Relaxed structures from a DFT study of the reaction PH3(g) → PH2* + H* (dissociative adsorption) at the two atoms of one dimer (bare Si and bare Si) on clean Si(001)-2×1, with one Sb atom in the nearest like top site that isn't bonded to the site

They can include metastable forms and reference structures, such as a clean host or a free molecule. Learned potentials proposed many of the starting structures, and made any amorphous part.

A slab (H35PSbSi111, net moment 1 μB), relaxed in r2SCAN+rVV10 with the first 64 atoms held:
148
Lattice="15.3748 0 0 0 15.3748 0 0 0 25" pbc="T T F"
H 1.922 0.789 6
H 5.766 0.789 6
H 9.609 0.789 6
H 13.453 0.789 6
H 1.922 3.055 6
H 5.766 3.055 6
H 9.609 3.055 6
H 13.453 3.055 6
H 1.922 4.633 6
H 5.766 4.633 6
H 9.609 4.633 6
H 13.453 4.633 6
H 1.922 6.899 6
H 5.766 6.899 6
H 9.609 6.899 6
H 13.453 6.899 6
H 1.922 8.476 6
H 5.766 8.476 6
H 9.609 8.476 6
H 13.453 8.476 6
H 1.922 10.742 6
H 5.766 10.742 6
H 9.609 10.742 6
H 13.453 10.742 6
H 1.922 12.32 6
H 5.766 12.32 6
H 9.609 12.32 6
H 13.453 12.32 6
H 1.922 14.586 6
H 5.766 14.586 6
H 9.609 14.586 6
H 13.453 14.586 6
Si 1.922 1.922 6.968
Si 5.766 1.922 6.968
Si 9.609 1.922 6.968
Si 13.453 1.922 6.968
Si 1.922 5.766 6.968
Si 5.766 5.766 6.968
Si 9.609 5.766 6.968
Si 13.453 5.766 6.968
Si 1.922 9.609 6.968
Si 5.766 9.609 6.968
Si 9.609 9.609 6.968
Si 13.453 9.609 6.968
Si 1.922 13.453 6.968
Si 5.766 13.453 6.968
Si 9.609 13.453 6.968
Si 13.453 13.453 6.968
Si 0 1.922 8.327
Si 3.844 1.922 8.327
Si 7.687 1.922 8.327
Si 11.531 1.922 8.327
Si 0 5.766 8.327
Si 3.844 5.766 8.327
Si 7.687 5.766 8.327
Si 11.531 5.766 8.327
Si 0 9.609 8.327
Si 3.844 9.609 8.327
Si 7.687 9.609 8.327
Si 11.531 9.609 8.327
Si 0 13.453 8.327
Si 3.844 13.453 8.327
Si 7.687 13.453 8.327
Si 11.531 13.453 8.327
Si 7.671 0.001 9.686
Si 11.58 0 9.691
Si 15.354 0 9.685
Si 3.864 3.844 9.685
Si 7.637 3.844 9.684
Si 11.562 3.844 9.678
Si 15.314 3.844 9.683
Si 3.905 7.69 9.68
Si 7.671 7.686 9.686
Si 11.58 7.687 9.691
Si 15.354 7.688 9.685
Si 3.862 11.531 9.685
Si 7.621 11.531 9.678
Si 11.544 11.531 9.682
Si 15.31 11.531 9.678
Si 3.905 15.372 9.68
Si 1.951 -0.001 10.941
Si 1.895 3.844 10.941
Si 9.601 3.844 10.934
Si 1.951 7.688 10.94
Si 1.889 11.531 10.935
Si 9.573 11.531 10.934
Si 9.625 0.008 10.966
Si 9.624 7.68 10.966
Si 13.476 0.001 11.14
Si 5.746 3.843 11.136
Si 13.432 3.843 11.144
Si 5.791 7.699 11.134
Si 13.476 7.686 11.14
Si 5.738 11.531 11.142
Si 13.426 11.531 11.133
Si 5.791 15.362 11.134
Si 1.928 1.921 12.269
Si 9.647 1.945 12.273
Si 9.647 5.742 12.273
Si 1.928 5.766 12.269
Si 1.923 9.612 12.266
Si 9.603 9.613 12.264
Si 1.923 13.45 12.265
Si 9.603 13.449 12.264
Si 5.758 1.912 12.532
Si 5.758 5.775 12.533
Si 13.45 9.612 12.541
Si 13.45 13.45 12.541
Si 13.453 1.92 12.551
Si 13.453 5.767 12.551
Si 5.78 9.615 12.556
Si 5.78 13.446 12.557
Si 7.803 1.934 13.745
Si 7.803 5.752 13.744
Si 3.745 1.811 13.805
Si 11.426 1.851 13.803
Si 0.108 2.029 13.799
Si 0.109 5.657 13.799
Si 11.426 5.837 13.803
Si 3.744 5.878 13.804
Si 3.742 9.508 13.801
Si 11.405 9.532 13.759
Si 0.102 9.714 13.795
Si 7.804 9.761 13.822
Si 0.102 13.346 13.795
Si 7.804 13.3 13.822
Si 11.404 13.531 13.759
Si 3.742 13.556 13.801
Si 0.992 -0.001 14.53
Si 2.868 3.844 14.537
Si 0.992 7.686 14.53
Si 8.715 7.751 14.509
Si 2.856 11.532 14.548
Si 8.716 15.31 14.509
Si 10.664 11.531 14.769
Si 10.917 3.844 14.926
Si 10.928 7.702 15.198
Si 10.928 15.361 15.199
Si 0.643 3.843 15.255
Si 3.216 7.694 15.26
Si 0.619 11.53 15.259
Si 8.306 11.531 15.343
Si 3.216 15.369 15.259
Sb 8.316 3.843 15.455
H 13.161 11.533 16.703
P 11.75 11.533 16.785
H 11.494 10.435 17.627
H 11.493 12.631 17.626

A slab (H35PSbSi111, net moment 1 μB), relaxed in r2SCAN+rVV10 with the first 64 atoms held:
148
Lattice="15.3748 0 0 0 15.3748 0 0 0 25" pbc="T T F"
H 1.922 0.789 6
H 5.766 0.789 6
H 9.609 0.789 6
H 13.453 0.789 6
H 1.922 3.055 6
H 5.766 3.055 6
H 9.609 3.055 6
H 13.453 3.055 6
H 1.922 4.633 6
H 5.766 4.633 6
H 9.609 4.633 6
H 13.453 4.633 6
H 1.922 6.899 6
H 5.766 6.899 6
H 9.609 6.899 6
H 13.453 6.899 6
H 1.922 8.476 6
H 5.766 8.476 6
H 9.609 8.476 6
H 13.453 8.476 6
H 1.922 10.742 6
H 5.766 10.742 6
H 9.609 10.742 6
H 13.453 10.742 6
H 1.922 12.32 6
H 5.766 12.32 6
H 9.609 12.32 6
H 13.453 12.32 6
H 1.922 14.586 6
H 5.766 14.586 6
H 9.609 14.586 6
H 13.453 14.586 6
Si 1.922 1.922 6.968
Si 5.766 1.922 6.968
Si 9.609 1.922 6.968
Si 13.453 1.922 6.968
Si 1.922 5.766 6.968
Si 5.766 5.766 6.968
Si 9.609 5.766 6.968
Si 13.453 5.766 6.968
Si 1.922 9.609 6.968
Si 5.766 9.609 6.968
Si 9.609 9.609 6.968
Si 13.453 9.609 6.968
Si 1.922 13.453 6.968
Si 5.766 13.453 6.968
Si 9.609 13.453 6.968
Si 13.453 13.453 6.968
Si 0 1.922 8.327
Si 3.844 1.922 8.327
Si 7.687 1.922 8.327
Si 11.531 1.922 8.327
Si 0 5.766 8.327
Si 3.844 5.766 8.327
Si 7.687 5.766 8.327
Si 11.531 5.766 8.327
Si 0 9.609 8.327
Si 3.844 9.609 8.327
Si 7.687 9.609 8.327
Si 11.531 9.609 8.327
Si 0 13.453 8.327
Si 3.844 13.453 8.327
Si 7.687 13.453 8.327
Si 11.531 13.453 8.327
Si 7.674 0 9.687
Si 11.585 0.001 9.69
Si 15.352 0 9.689
Si 3.869 3.844 9.687
Si 7.635 3.844 9.685
Si 11.558 3.843 9.678
Si 15.318 3.842 9.679
Si 3.904 7.689 9.679
Si 7.661 7.687 9.682
Si 11.576 7.686 9.684
Si 15.358 7.688 9.684
Si 3.869 11.53 9.688
Si 7.629 11.531 9.687
Si 11.544 11.533 9.684
Si 15.315 11.533 9.678
Si 3.901 15.372 9.678
Si 1.95 -0.001 10.942
Si 1.896 3.843 10.938
Si 9.598 3.847 10.937
Si 1.952 7.687 10.942
Si 9.621 7.68 10.948
Si 1.894 11.531 10.937
Si 9.634 0.013 10.964
Si 9.583 11.532 10.954
Si 13.473 0.002 11.149
Si 13.434 3.835 11.132
Si 5.749 3.852 11.146
Si 5.782 7.693 11.138
Si 13.472 7.688 11.128
Si 13.427 11.543 11.129
Si 5.788 15.364 11.13
Si 5.745 11.518 11.153
Si 1.923 1.923 12.268
Si 9.639 1.949 12.275
Si 1.927 5.763 12.267
Si 9.568 5.751 12.26
Si 1.926 9.611 12.267
Si 9.545 9.604 12.262
Si 1.921 13.45 12.266
Si 9.604 13.457 12.285
Si 5.749 1.91 12.527
Si 13.466 5.765 12.525
Si 13.471 9.617 12.523
Si 5.763 13.448 12.55
Si 13.444 1.924 12.56
Si 5.779 5.777 12.552
Si 5.792 9.601 12.57
Si 13.448 13.452 12.557
Si 7.79 1.932 13.74
Si 11.413 5.741 13.721
Si 11.422 9.612 13.731
Si 3.737 1.813 13.805
Si 11.412 1.86 13.813
Si 0.104 2.03 13.8
Si 0.106 5.651 13.797
Si 3.746 5.874 13.8
Si 7.809 5.88 13.788
Si 3.747 9.501 13.8
Si 7.818 9.571 13.839
Si 0.108 9.723 13.799
Si 0.105 13.344 13.802
Si 7.78 13.324 13.821
Si 3.735 13.555 13.803
Si 11.422 13.566 13.822
Si 0.99 0 14.533
Si 2.863 3.847 14.54
Si 0.985 7.686 14.523
Si 2.855 11.524 14.54
Si 10.466 11.573 14.546
Si 8.706 15.322 14.53
Si 10.539 7.682 14.753
Si 10.847 3.835 14.948
Si 10.918 0.019 15.246
Si 8.26 11.473 15.213
Si 0.632 3.841 15.261
Si 3.203 7.688 15.25
Si 8.204 7.7 15.267
Si 0.626 11.532 15.267
Si 3.212 15.371 15.26
Sb 8.24 3.87 15.425
P 11.479 7.653 16.846
H 12.885 7.645 16.977
H 11.114 6.539 17.624
H 11.117 8.724 17.683
